Relaxed point defects in AlGaGeO5 (Pnma)

Each is one defect in a periodic cell, named by the atoms that it adds and removes. Nearby atoms may have rearranged, and its site needn't be the most stable one. Unless it was free, the lattice is the bulk crystal's, which may come from another functional.

As in place of one Ge atom (Al16AsGa16Ge15O80, charge -1), loosely relaxed in r2SCAN:
128
Lattice="7.8542 -5.8658 0 7.8542 5.8658 0 0 0 14.26" pbc="T T T"
O 6.961 -5.152 0.554
O 6.96 -2.18 0.554
O 6.992 0.719 0.551
O 6.99 3.679 0.551
Al 8.844 -2.192 0.799
Al 0.989 0.728 0.8
Al 8.867 0.731 0.763
Al 8.865 3.669 0.763
O 10.749 0.729 0.902
O 10.747 3.672 0.904
O 10.709 -2.19 0.982
O 2.854 0.723 0.98
O 8.783 -3.664 1.872
O 1.061 -0.757 1.906
O 8.916 -0.708 1.907
O 8.929 2.2 1.874
O 4.989 2.201 2.015
Ga 5.951 -2.201 2.129
O 4.877 -0.745 2.063
O 12.732 -0.718 2.064
Ga 5.97 0.715 2.126
Ga 13.806 0.739 2.129
Ge 10.822 2.199 2.099
O 12.731 2.201 2.069
Ga 5.969 3.687 2.126
As 10.792 -3.665 2.233
Ge 2.961 -0.773 2.177
Ge 10.815 -0.69 2.176
O 10.822 0.823 3.39
O 10.823 3.577 3.388
O 10.885 -1.787 3.622
O 3.032 0.321 3.625
O 6.894 -5.135 3.721
O 6.894 -2.192 3.721
O 6.894 0.725 3.73
O 6.894 3.679 3.73
Ga 9.862 0.739 4.95
Ga 9.862 3.665 4.948
Ge 6.901 -3.663 4.988
O 8.807 -3.664 4.985
Ga 9.829 -2.153 5.018
Ge 6.884 -0.724 5.014
Ga 1.974 0.691 5.018
Ge 6.881 2.202 4.997
O 8.774 2.202 5.024
Ge 6.884 5.128 5.013
O 8.744 -0.693 5.094
O 8.744 5.096 5.094
O 5.018 -3.664 5.205
O 5.023 -0.745 5.227
O 12.877 -0.717 5.227
O 4.985 2.202 5.196
O 6.824 -2.211 6.211
O 14.677 0.749 6.21
O 6.785 0.753 6.22
O 6.785 3.651 6.219
Al 4.936 -2.206 6.335
Al 4.91 0.738 6.32
Al 12.79 0.743 6.335
Al 4.91 3.664 6.32
O 3.045 -2.202 6.516
O 10.899 0.737 6.517
O 10.889 -2.203 6.565
O 3.034 0.737 6.564
O 4.808 -0.741 7.727
O 12.662 -0.726 7.727
O 4.806 2.199 7.725
O 12.663 2.2 7.718
Al 10.78 -3.668 7.926
Al 2.924 -0.731 7.911
Al 10.778 -0.738 7.912
Al 10.768 2.199 7.887
O 8.887 2.198 8.048
O 8.896 -3.668 8.061
O 1.039 -0.731 8.06
O 8.893 -0.739 8.06
O 10.699 0.736 9.031
O 10.699 3.66 9.031
O 10.701 -2.2 9.061
O 2.847 0.729 9.061
O 6.934 -5.133 9.245
O 6.933 -2.202 9.245
O 6.936 0.731 9.245
Ga 5.865 2.198 9.249
O 6.935 3.666 9.245
Ge 8.826 -5.134 9.268
Ga 5.859 -3.668 9.254
Ge 8.825 -2.203 9.268
Ga 5.861 -0.734 9.255
Ga 13.715 -0.734 9.255
Ge 8.825 0.732 9.255
Ge 8.824 3.664 9.255
O 8.822 -3.668 10.544
O 8.826 -0.732 10.54
O 8.824 2.198 10.529
O 8.826 5.127 10.54
O 4.895 -0.735 10.822
O 12.75 -0.735 10.822
O 4.899 2.197 10.82
O 12.75 2.197 10.824
Ga 9.791 -3.667 12.116
O 3.012 -2.202 12.111
Ge 4.904 -2.2 12.103
O 10.867 -2.203 12.125
Ga 1.942 -0.733 12.11
Ga 9.797 -0.736 12.109
O 3.013 0.734 12.126
Ge 4.905 0.732 12.101
O 10.867 0.732 12.112
Ge 12.758 0.729 12.104
Ga 9.793 2.198 12.094
Ge 4.905 3.663 12.101
O 6.779 -2.201 12.316
O 6.779 0.732 12.317
O 14.633 0.73 12.316
O 6.78 3.663 12.316
O 4.972 -3.668 13.304
O 4.967 -0.733 13.302
O 12.822 -0.738 13.302
O 4.971 2.198 13.301
Al 6.86 -3.668 13.456
Al 6.855 -0.733 13.457
Al 14.71 -0.737 13.457
Al 6.856 2.197 13.462
O 8.744 -3.666 13.64
O 8.75 -0.737 13.64
O 8.751 2.198 13.627
O 8.75 5.134 13.641

As in place of one Ge atom (Al16AsGa16Ge15O80, atomic moments summing to 0.9 μB), loosely relaxed in r2SCAN:
128
Lattice="7.8542 -5.8658 0 7.8542 5.8658 0 0 0 14.26" pbc="T T T"
O 6.972 -5.135 0.584
O 6.972 -2.198 0.584
O 6.989 0.723 0.571
O 6.989 3.676 0.571
Al 8.852 -2.184 0.766
Al 0.997 0.719 0.766
Al 8.872 0.735 0.765
Al 8.872 3.665 0.766
O 10.74 -2.205 0.932
O 2.886 0.741 0.934
O 10.755 0.734 0.919
O 10.755 3.667 0.919
O 8.909 -3.666 1.896
O 1.087 -0.738 1.899
O 8.94 -0.726 1.9
O 8.939 2.2 1.895
As 10.801 -3.663 2.132
Ga 5.932 -2.199 2.135
O 4.862 -0.733 2.093
O 12.715 -0.731 2.093
Ga 5.961 0.723 2.129
Ga 13.786 0.735 2.136
O 4.92 2.201 2.064
Ge 10.819 2.201 2.125
O 12.713 2.201 2.103
Ga 5.959 3.68 2.129
Ge 2.964 -0.762 2.156
Ge 10.818 -0.703 2.155
O 10.818 0.765 3.411
O 10.819 3.636 3.411
O 10.826 -2.048 3.477
O 2.972 0.585 3.475
O 6.89 -5.132 3.713
O 6.89 -2.197 3.712
O 6.892 0.73 3.72
O 6.892 3.673 3.719
Ge 6.891 -3.663 4.988
O 8.791 -3.665 4.989
Ga 9.842 -2.18 5.017
Ge 6.884 -0.729 4.999
O 8.766 -0.718 5.031
Ga 1.988 0.716 5.016
Ga 9.854 0.738 4.984
Ge 6.883 2.202 4.995
O 8.776 2.201 5.011
Ga 9.854 3.664 4.983
Ge 6.884 5.132 4.999
O 8.767 5.12 5.031
O 5.011 -3.664 5.209
O 5.009 -0.736 5.215
O 12.864 -0.727 5.215
O 4.999 2.202 5.206
O 6.821 -2.202 6.199
O 6.806 0.74 6.205
O 14.676 0.739 6.198
O 6.806 3.663 6.206
Al 4.934 -2.202 6.339
Al 4.927 0.736 6.336
Al 12.789 0.738 6.34
Al 4.927 3.667 6.337
O 3.045 -2.201 6.53
O 10.899 0.735 6.53
O 10.897 -2.201 6.551
O 3.043 0.734 6.55
O 4.812 -0.737 7.726
O 12.666 -0.73 7.726
O 4.811 2.2 7.727
O 12.666 2.2 7.723
Al 10.782 -3.668 7.929
Al 2.926 -0.734 7.922
Al 10.781 -0.735 7.922
Al 10.776 2.198 7.91
O 8.892 2.198 8.049
O 8.897 -3.668 8.054
O 1.041 -0.733 8.054
O 8.896 -0.736 8.054
O 10.7 0.734 9.044
O 10.7 3.662 9.044
O 10.701 -2.2 9.056
O 2.847 0.73 9.057
O 6.931 -5.133 9.242
O 6.931 -2.201 9.242
O 6.932 0.732 9.243
O 6.931 3.666 9.242
Ge 8.821 -5.134 9.259
Ga 5.857 -3.667 9.266
Ge 8.821 -2.202 9.26
Ga 5.859 -0.734 9.266
Ga 13.713 -0.734 9.266
Ge 8.821 0.732 9.255
Ga 5.861 2.199 9.264
Ge 8.82 3.664 9.255
O 8.817 -3.668 10.539
O 8.818 -0.734 10.535
O 8.818 2.198 10.532
O 8.818 5.13 10.535
O 4.893 -0.735 10.836
O 12.748 -0.734 10.836
O 4.894 2.197 10.835
O 12.749 2.198 10.838
Ga 9.785 -3.667 12.105
O 3.007 -2.2 12.131
Ge 4.898 -2.201 12.116
O 10.861 -2.203 12.14
Ge 12.754 -2.202 12.113
Ga 1.936 -0.733 12.097
Ga 9.791 -0.736 12.097
O 3.006 0.734 12.141
Ge 4.899 0.731 12.113
O 10.861 0.732 12.132
Ge 12.752 0.731 12.116
Ga 9.789 2.198 12.095
O 6.778 -2.202 12.332
O 6.779 0.731 12.326
O 14.632 0.731 12.332
O 6.779 3.664 12.326
O 4.969 -3.668 13.321
O 4.97 -0.734 13.319
O 12.824 -0.737 13.319
O 4.974 2.198 13.317
Al 6.851 -3.668 13.461
Al 6.854 -0.732 13.457
Al 14.708 -0.738 13.457
Al 6.859 2.198 13.457
O 8.749 -0.74 13.646
O 8.751 2.199 13.643
O 8.749 5.138 13.646
O 8.744 -3.667 13.655

As in place of one Ge atom (Al32AsGa32Ge31O160, charge +1), loosely relaxed in r2SCAN:
256
Lattice="7.8542 -11.7316 0 7.8542 11.7316 0 0 0 14.26" pbc="T T T"
O 6.985 -8.075 0.612
O 6.982 -5.144 0.601
O 6.972 -2.201 0.599
O 6.963 0.74 0.603
O 14.838 0.744 0.612
O 6.962 3.661 0.603
O 6.972 6.602 0.598
O 6.982 9.545 0.6
Al 8.86 -8.058 0.754
Al 8.868 -5.13 0.777
Al 8.862 -2.2 0.785
Al 1.004 0.726 0.754
Al 8.86 0.734 0.785
Al 8.86 3.666 0.785
Al 8.862 6.599 0.784
Al 8.868 9.529 0.776
O 10.755 -5.138 0.928
O 2.9 -2.196 0.926
O 10.744 -2.198 0.927
O 10.741 0.733 0.93
O 10.74 3.665 0.93
O 10.744 6.597 0.926
O 2.923 0.801 0.959
O 2.924 3.598 0.957
O 8.995 -9.533 1.936
O 8.977 -6.623 1.902
O 8.945 -3.676 1.915
O 1.123 -0.71 1.901
O 8.932 -0.735 1.916
O 8.93 2.2 1.916
O 8.932 5.134 1.915
O 8.945 8.074 1.913
Ga 5.911 -8.066 2.142
O 4.848 -6.597 2.114
Ge 10.832 -6.576 2.145
Ga 5.925 -5.134 2.139
Ge 2.965 -3.678 2.134
O 4.853 -3.665 2.118
Ge 10.819 -3.655 2.135
O 12.708 -3.671 2.119
Ga 5.931 -2.202 2.142
Ga 13.78 -2.201 2.138
Ge 2.978 -0.759 2.143
O 4.849 -0.727 2.128
Ge 10.811 -0.732 2.135
O 12.703 -0.738 2.114
Ga 5.935 0.731 2.147
Ga 13.766 0.732 2.142
As 2.954 2.201 2.145
O 4.81 2.198 2.143
Ge 10.807 2.199 2.136
O 12.699 2.198 2.115
Ga 5.934 3.665 2.147
O 4.85 5.124 2.128
Ge 10.81 5.13 2.135
Ga 5.931 6.598 2.142
O 10.818 -5.143 3.419
O 2.964 -2.191 3.418
O 10.815 -2.202 3.415
O 10.813 0.731 3.414
O 2.957 0.797 3.401
O 2.958 3.601 3.404
O 10.813 3.666 3.413
O 10.815 6.6 3.415
O 6.892 -8.068 3.704
O 6.893 -5.135 3.708
O 6.888 -2.197 3.715
O 6.881 0.738 3.719
O 14.746 0.735 3.704
O 6.881 3.658 3.718
O 6.888 6.594 3.715
O 6.894 9.533 3.708
Ge 6.878 -9.532 4.985
O 8.775 -9.532 4.989
Ga 9.847 -8.073 5.018
Ge 6.886 -6.6 4.986
O 8.788 -6.604 4.983
Ga 9.854 -5.132 5
Ge 6.889 -3.668 4.993
O 8.781 -3.668 5.003
Ga 2 -2.203 4.999
Ga 9.854 -2.2 4.992
O 0.935 -0.729 4.982
Ge 6.889 -0.736 5
O 8.778 -0.734 5.005
Ge 14.741 -0.733 4.985
Ga 1.992 0.741 5.018
Ga 9.854 0.731 4.99
Ge 6.892 2.198 5.006
O 8.78 2.198 5.009
Ga 9.854 3.664 4.99
Ge 6.889 5.133 4.999
O 8.779 5.13 5.004
Ga 9.853 6.595 4.991
Ge 6.889 8.066 4.993
O 8.782 8.064 5.002
O 5.01 -6.601 5.207
O 5.011 -3.668 5.211
O 12.866 -3.665 5.211
O 5.007 -0.731 5.215
O 12.865 -0.732 5.207
O 5.012 2.199 5.222
O 12.86 2.199 5.207
O 5.008 5.129 5.216
O 6.823 -8.066 6.189
O 6.824 -5.137 6.193
O 6.819 -2.202 6.2
O 6.822 0.73 6.205
O 14.677 0.733 6.189
O 6.822 3.668 6.204
O 6.819 6.599 6.2
O 6.824 9.535 6.193
Al 4.936 -5.135 6.34
Al 4.936 -2.202 6.345
Al 12.791 -2.198 6.341
Al 12.789 0.733 6.34
Al 12.788 3.666 6.34
Al 4.937 6.601 6.345
Al 4.941 0.732 6.354
Al 4.941 3.666 6.354
O 10.902 -5.132 6.536
O 3.048 -2.199 6.536
O 10.902 -2.198 6.532
O 3.05 0.736 6.537
O 10.901 0.734 6.532
O 3.05 3.666 6.538
O 10.9 3.666 6.531
O 10.901 6.598 6.531
O 4.816 -6.601 7.723
O 4.816 -3.668 7.726
O 12.671 -3.665 7.726
O 4.817 -0.733 7.732
O 12.671 -0.732 7.723
O 4.819 2.199 7.737
O 12.67 2.199 7.722
O 4.817 5.132 7.732
Al 10.785 -6.592 7.927
Al 2.928 -3.67 7.921
Al 10.783 -3.66 7.922
Al 2.93 -0.738 7.927
Al 10.78 -0.73 7.919
Al 2.933 2.201 7.933
Al 10.78 2.2 7.918
Al 10.78 5.131 7.918
O 8.903 -9.53 8.053
O 8.901 -6.595 8.051
O 8.898 -3.661 8.055
O 1.046 -0.734 8.05
O 8.897 -0.73 8.059
O 8.896 2.201 8.06
O 8.897 5.131 8.058
O 8.898 8.063 8.054
O 10.705 -2.196 9.048
O 10.707 0.735 9.047
O 10.707 3.666 9.047
O 10.705 6.597 9.048
O 10.703 -5.127 9.051
O 2.849 -2.203 9.05
O 2.849 0.732 9.052
O 2.849 3.67 9.052
O 6.932 -8.064 9.241
O 6.932 -5.131 9.243
O 6.932 -2.198 9.25
O 14.786 0.736 9.241
O 6.932 6.601 9.249
O 6.932 9.534 9.243
Ge 8.82 -8.061 9.255
Ga 5.859 -6.597 9.269
Ge 8.821 -5.126 9.257
Ga 5.86 -3.664 9.273
Ge 8.824 -2.195 9.263
Ga 5.861 -0.731 9.28
Ga 13.713 -0.731 9.269
Ge 0.965 0.732 9.255
O 6.933 0.734 9.255
Ge 8.826 0.736 9.266
Ga 5.864 2.201 9.285
Ga 13.711 2.202 9.268
O 6.933 3.668 9.255
Ge 8.826 3.666 9.265
Ga 5.861 5.134 9.28
Ge 8.824 6.597 9.262
Ga 5.86 8.067 9.273
Ge 8.821 9.529 9.256
O 8.819 -9.53 10.537
O 8.817 -6.596 10.535
O 8.821 -3.663 10.54
O 0.963 -0.733 10.534
O 8.824 -0.731 10.544
O 8.825 2.201 10.546
O 8.824 5.133 10.544
O 8.821 8.066 10.539
O 4.903 -6.6 10.848
O 4.898 -3.667 10.848
O 12.752 -3.663 10.848
O 12.757 -0.729 10.849
O 12.758 2.201 10.848
O 4.892 -0.732 10.851
O 4.89 2.201 10.854
O 4.891 5.133 10.851
Ga 9.788 -6.596 12.095
Ge 4.899 -5.134 12.125
O 10.858 -5.129 12.145
Ga 9.787 -3.66 12.109
O 3.005 -2.202 12.144
Ge 4.896 -2.202 12.127
O 10.861 -2.195 12.145
Ge 12.752 -2.196 12.125
Ga 1.934 -0.736 12.094
Ga 9.787 -0.729 12.117
Ge 4.896 0.733 12.129
O 10.863 0.736 12.145
Ge 12.753 0.736 12.125
Ga 1.93 2.2 12.103
Ga 9.789 2.202 12.117
Ge 4.895 3.669 12.129
O 10.863 3.667 12.145
Ge 12.753 3.666 12.125
Ga 9.787 5.132 12.116
Ge 4.895 6.604 12.127
O 10.862 6.597 12.144
Ga 9.788 8.062 12.108
O 3.001 0.734 12.162
O 3.001 3.666 12.162
O 6.783 -5.134 12.344
O 6.776 -2.199 12.343
O 6.774 0.733 12.345
O 6.774 3.668 12.345
O 6.775 6.6 12.343
O 6.782 9.535 12.343
O 6.785 -8.067 12.351
O 14.639 0.736 12.351
O 4.976 -6.601 13.332
O 4.973 -3.669 13.333
O 12.827 -3.661 13.333
O 4.967 -0.734 13.337
O 12.83 -0.729 13.332
O 4.97 2.2 13.337
O 12.827 2.201 13.334
O 4.967 5.135 13.337
Al 6.849 -9.531 13.474
Al 6.855 -6.597 13.469
Al 6.856 -3.667 13.468
Al 6.852 -0.735 13.469
Al 14.709 -0.733 13.469
Al 6.854 2.2 13.467
Al 6.852 5.136 13.469
Al 6.855 8.068 13.467
O 8.755 -9.532 13.679
O 8.757 -6.612 13.661
O 8.745 -3.669 13.661
O 0.903 -0.721 13.66
O 8.738 -0.731 13.663
O 8.739 2.199 13.662
O 8.738 5.13 13.663
O 8.745 8.068 13.659

As in place of one Ge atom (Al16AsGa16Ge15O80, charge +1), loosely relaxed in HSE06:
128
Lattice="7.8542 -5.8658 0 7.8542 5.8658 0 0 0 14.26" pbc="T T T"
O 6.971 -5.126 0.619
O 6.973 -2.208 0.62
O 6.971 0.732 0.615
O 6.971 3.665 0.614
Al 8.851 -2.191 0.747
Al 0.994 0.727 0.748
Al 8.867 0.737 0.767
Al 8.868 3.665 0.768
O 10.752 0.73 0.932
O 10.753 3.674 0.931
O 10.77 -2.268 0.964
O 2.913 0.806 0.969
O 8.995 -3.666 1.924
O 8.976 -0.754 1.889
O 1.121 -0.709 1.89
O 8.956 2.2 1.899
As 10.796 -3.662 2.141
Ga 5.905 -2.197 2.144
Ge 2.965 -0.757 2.142
O 4.84 -0.721 2.125
Ge 10.821 -0.709 2.141
O 12.695 -0.74 2.124
Ga 5.918 0.736 2.142
Ga 13.759 0.736 2.145
O 4.799 2.203 2.137
Ge 10.814 2.203 2.135
O 12.697 2.203 2.125
Ga 5.919 3.669 2.141
O 10.794 -2.264 3.393
O 2.945 -2.188 3.417
O 10.8 0.725 3.415
O 2.935 0.802 3.39
O 6.867 -5.129 3.707
O 6.868 -2.196 3.706
O 6.866 0.742 3.707
O 6.867 3.665 3.705
Ge 6.871 -3.661 4.988
O 8.769 -3.663 4.981
Ga 9.833 -2.206 5.013
Ge 6.881 -0.732 4.988
O 8.785 -0.736 4.968
Ga 1.978 0.744 5.013
Ga 9.844 0.735 5
Ge 6.889 2.204 4.994
O 8.783 2.202 4.988
Ga 9.843 3.669 5.002
Ge 6.881 5.137 4.987
O 8.785 5.141 4.967
O 5.009 -3.664 5.222
O 5.013 -0.728 5.218
O 12.867 -0.735 5.218
O 5.022 2.202 5.223
O 6.82 -2.195 6.183
O 6.826 0.733 6.182
O 14.673 0.736 6.181
O 6.827 3.674 6.183
Al 4.932 -2.196 6.35
Al 12.786 0.734 6.35
Al 4.939 0.735 6.352
Al 4.939 3.669 6.352
O 3.041 -2.197 6.527
O 10.898 -2.203 6.521
O 3.043 0.735 6.521
O 10.894 0.73 6.527
O 4.817 -0.729 7.736
O 12.672 -0.733 7.736
O 4.819 2.201 7.737
O 12.67 2.202 7.736
Al 10.784 -3.667 7.926
Al 2.927 -0.736 7.924
Al 10.781 -0.732 7.923
Al 10.78 2.199 7.922
O 8.897 -3.668 8.059
O 1.042 -0.735 8.059
O 8.896 -0.735 8.059
O 8.894 2.198 8.059
O 10.693 -2.199 9.041
O 2.839 0.732 9.042
O 10.691 0.734 9.043
O 10.691 3.665 9.043
O 6.928 -5.134 9.25
O 6.927 -2.202 9.249
O 6.927 3.664 9.25
Ge 8.819 -5.134 9.255
Ga 5.863 -3.668 9.277
Ge 8.819 -2.202 9.255
Ga 5.864 -0.735 9.279
Ga 13.719 -0.735 9.278
O 6.927 0.731 9.25
Ge 8.819 0.733 9.255
Ga 5.865 2.198 9.281
Ge 8.818 3.663 9.256
O 8.832 -3.668 10.537
O 8.829 -0.736 10.533
O 8.83 2.198 10.536
O 8.829 5.132 10.533
O 4.906 -0.734 10.853
O 12.761 -0.736 10.854
O 4.905 2.198 10.855
O 12.763 2.198 10.853
Ga 9.79 -3.668 12.1
O 3 -2.201 12.143
Ge 4.893 -2.201 12.127
Ge 12.75 -2.201 12.128
Ga 1.938 -0.736 12.092
Ga 9.792 -0.734 12.092
Ge 4.896 0.73 12.127
O 10.854 0.73 12.143
Ge 12.747 0.731 12.126
Ga 9.793 2.198 12.098
O 10.853 -2.202 12.16
O 2.999 0.732 12.16
O 6.767 -2.201 12.358
O 6.77 0.731 12.352
O 14.621 0.734 12.358
O 6.77 3.667 12.352
O 4.964 -3.668 13.327
O 4.968 -0.734 13.331
O 12.822 -0.736 13.33
O 4.975 2.197 13.33
Al 6.841 -3.667 13.472
Al 6.848 -0.733 13.466
Al 14.703 -0.735 13.466
Al 6.856 2.198 13.462
O 8.748 -3.665 13.667
O 8.749 -0.743 13.652
O 8.747 2.201 13.65
O 8.749 5.142 13.652

As in place of one Ge atom (Al16AsGa16Ge15O80, charge -1), loosely relaxed in HSE06:
128
Lattice="7.8542 -5.8658 0 7.8542 5.8658 0 0 0 14.26" pbc="T T T"
O 6.96 -5.152 0.568
O 6.959 -2.183 0.568
O 6.993 0.713 0.558
O 6.992 3.683 0.558
Al 8.843 -2.19 0.797
Al 0.988 0.726 0.798
Al 8.868 0.729 0.759
Al 8.867 3.671 0.76
O 10.748 0.724 0.923
O 10.747 3.679 0.925
O 10.708 -2.2 1.004
O 2.853 0.739 1.003
O 8.814 -3.664 1.865
O 1.065 -0.756 1.9
O 8.918 -0.709 1.9
O 8.931 2.2 1.863
O 4.999 2.201 1.992
Ga 5.937 -2.199 2.132
O 4.878 -0.74 2.082
O 12.731 -0.723 2.083
Ga 5.964 0.72 2.124
Ga 13.792 0.736 2.132
Ge 10.814 2.201 2.104
O 12.73 2.201 2.082
Ga 5.962 3.683 2.124
As 10.785 -3.664 2.215
Ge 2.952 -0.771 2.194
Ge 10.805 -0.69 2.194
O 10.797 0.832 3.394
O 10.802 3.571 3.393
O 10.859 -1.769 3.636
O 3.009 0.305 3.637
O 6.879 -5.132 3.721
O 6.879 -2.194 3.722
O 6.876 0.726 3.732
O 6.876 3.679 3.732
Ga 9.846 3.671 4.95
Ge 6.891 -3.663 4.984
O 8.803 -3.662 4.976
Ga 9.815 -2.152 5.022
Ge 6.877 -0.722 5.012
Ga 1.962 0.695 5.02
Ga 9.844 0.737 4.952
Ge 6.874 2.204 4.996
O 8.768 2.205 5.016
Ge 6.878 5.128 5.012
O 8.733 -0.693 5.087
O 8.734 5.101 5.086
O 5.018 -3.664 5.211
O 5.024 -0.746 5.235
O 12.879 -0.717 5.234
O 4.987 2.202 5.199
O 6.82 -2.211 6.198
O 6.781 0.755 6.209
O 14.674 0.751 6.198
O 6.781 3.652 6.208
Al 4.933 -2.206 6.337
Al 4.909 0.739 6.321
Al 12.787 0.744 6.336
Al 4.909 3.665 6.321
O 3.04 -2.202 6.507
O 10.894 0.735 6.507
O 10.885 -2.204 6.556
O 3.031 0.737 6.556
O 4.812 -0.74 7.735
O 12.666 -0.724 7.735
O 4.808 2.201 7.731
O 12.667 2.201 7.726
Al 10.782 -3.667 7.923
Al 2.927 -0.729 7.91
Al 10.781 -0.739 7.91
Al 10.769 2.199 7.883
O 8.898 -3.669 8.068
O 1.042 -0.731 8.064
O 8.896 -0.741 8.064
O 8.889 2.197 8.053
O 10.696 0.737 9.021
O 10.696 3.661 9.021
O 10.697 -2.199 9.054
O 2.843 0.731 9.054
O 6.937 -5.134 9.244
O 6.936 -2.204 9.244
O 6.938 0.729 9.242
Ga 5.875 2.197 9.246
O 6.938 3.664 9.242
Ga 5.87 -3.669 9.255
Ge 8.831 -2.203 9.266
Ga 5.872 -0.736 9.254
Ga 13.726 -0.735 9.254
Ge 0.977 0.73 9.266
Ge 8.83 0.731 9.251
Ge 8.83 3.663 9.252
O 8.837 -3.669 10.539
O 8.842 -0.733 10.535
O 8.842 2.197 10.524
O 8.842 5.126 10.535
O 4.915 -3.67 10.826
O 4.914 -0.737 10.823
O 12.769 -0.737 10.823
O 4.917 2.196 10.818
Ga 9.801 -3.669 12.112
O 3.015 -2.203 12.106
Ge 4.91 -2.202 12.105
O 10.87 -2.206 12.118
Ga 1.952 -0.734 12.107
Ga 9.807 -0.739 12.107
O 3.016 0.732 12.118
Ge 4.911 0.731 12.1
O 10.869 0.73 12.106
Ge 12.764 0.727 12.106
Ga 9.804 2.197 12.095
Ge 4.912 3.661 12.1
O 6.775 -2.2 12.323
O 6.776 0.732 12.321
O 14.63 0.73 12.324
O 6.777 3.663 12.321
O 4.974 -3.67 13.298
O 4.971 -0.734 13.294
O 12.825 -0.74 13.295
O 4.973 2.196 13.291
Al 6.863 -3.668 13.457
Al 6.859 -0.733 13.46
Al 14.714 -0.738 13.46
Al 6.858 2.197 13.464
O 8.748 -3.665 13.628
O 8.758 -0.74 13.632
O 8.755 2.2 13.618
O 8.758 5.139 13.631

As in place of one Ge atom (Al16AsGa16Ge15O80, atomic moments summing to 0.9 μB), loosely relaxed in HSE06:
128
Lattice="7.8542 -5.8658 0 7.8542 5.8658 0 0 0 14.26" pbc="T T T"
O 6.969 -5.135 0.596
O 6.969 -2.201 0.596
O 6.987 0.719 0.58
O 6.987 3.677 0.58
Al 8.849 -2.183 0.761
Al 0.994 0.716 0.76
Al 8.87 0.735 0.762
Al 8.87 3.664 0.763
O 10.738 -2.215 0.947
O 10.752 0.73 0.934
O 2.884 0.752 0.947
O 10.752 3.672 0.933
O 8.926 -3.667 1.887
O 1.091 -0.739 1.888
O 8.944 -0.728 1.888
O 8.941 2.199 1.885
As 10.796 -3.665 2.117
Ga 5.919 -2.198 2.139
O 4.861 -0.729 2.104
O 12.715 -0.733 2.104
Ga 5.954 0.725 2.131
Ga 13.774 0.735 2.139
O 4.93 2.201 2.056
Ge 10.812 2.201 2.128
O 12.711 2.201 2.112
Ga 5.953 3.679 2.131
Ge 2.958 -0.762 2.167
Ge 10.811 -0.703 2.168
O 10.795 0.772 3.411
O 10.797 3.631 3.412
O 10.805 -2.029 3.479
O 2.95 0.566 3.478
O 6.875 -5.13 3.715
O 6.875 -2.195 3.714
O 6.877 0.73 3.724
O 6.877 3.675 3.723
Ge 6.887 -3.662 4.988
O 8.793 -3.663 4.982
Ga 9.829 -2.173 5.013
Ge 6.878 -0.726 5.001
O 8.758 -0.712 5.033
Ga 1.974 0.713 5.013
Ga 9.839 0.741 4.985
Ge 6.876 2.204 4.996
O 8.769 2.203 5.009
Ga 9.84 3.664 4.984
Ge 6.879 5.132 5.001
O 8.759 5.118 5.033
O 5.016 -3.664 5.216
O 5.013 -0.737 5.223
O 12.868 -0.727 5.223
O 5 2.202 5.211
O 6.819 -2.201 6.191
O 6.8 0.744 6.198
O 14.673 0.742 6.19
O 6.8 3.663 6.198
Al 4.933 -2.201 6.342
Al 4.923 0.737 6.338
Al 12.787 0.739 6.341
Al 4.923 3.667 6.338
O 3.041 -2.202 6.519
O 10.892 -2.2 6.539
O 3.037 0.733 6.538
O 10.895 0.735 6.519
O 4.815 -0.735 7.735
O 12.67 -0.728 7.735
O 4.813 2.201 7.734
O 12.671 2.201 7.732
Al 10.782 -3.667 7.924
Al 2.928 -0.733 7.917
Al 10.782 -0.735 7.918
Al 10.778 2.199 7.906
O 8.898 -3.668 8.063
O 1.044 -0.734 8.06
O 8.898 -0.737 8.061
O 8.895 2.197 8.056
O 10.697 -2.2 9.048
O 2.843 0.732 9.048
O 10.697 0.735 9.035
O 10.696 3.664 9.035
O 6.934 -5.134 9.246
O 6.934 -2.203 9.246
O 6.935 0.731 9.245
O 6.935 3.664 9.245
Ge 8.827 -5.135 9.259
Ga 5.869 -3.668 9.266
Ge 8.826 -2.202 9.259
Ga 5.871 -0.735 9.265
Ga 13.725 -0.735 9.265
Ge 8.827 0.732 9.254
Ga 5.872 2.198 9.262
Ge 8.826 3.663 9.254
O 8.835 -3.668 10.537
O 8.837 -0.734 10.534
O 8.838 2.198 10.531
O 8.837 5.129 10.533
O 4.915 -3.67 10.84
O 4.913 -0.737 10.837
O 12.767 -0.736 10.837
O 4.914 2.196 10.834
Ga 9.797 -3.668 12.104
O 3.01 -2.202 12.123
Ge 4.904 -2.202 12.116
O 10.865 -2.205 12.131
Ga 1.949 -0.734 12.097
Ga 9.803 -0.737 12.097
O 3.01 0.733 12.132
Ge 4.905 0.73 12.111
O 10.864 0.73 12.124
Ge 12.757 0.728 12.116
Ga 9.802 2.197 12.097
Ge 4.906 3.661 12.111
O 6.774 -2.201 12.341
O 6.775 0.732 12.332
O 14.627 0.731 12.341
O 6.776 3.663 12.332
O 4.97 -3.67 13.313
O 4.971 -0.734 13.31
O 12.826 -0.74 13.311
O 4.975 2.196 13.308
Al 6.852 -3.669 13.464
Al 6.855 -0.732 13.46
Al 14.71 -0.739 13.46
Al 6.858 2.197 13.46
O 8.747 -3.666 13.645
O 8.754 -0.742 13.636
O 8.753 2.2 13.634
O 8.754 5.14 13.636
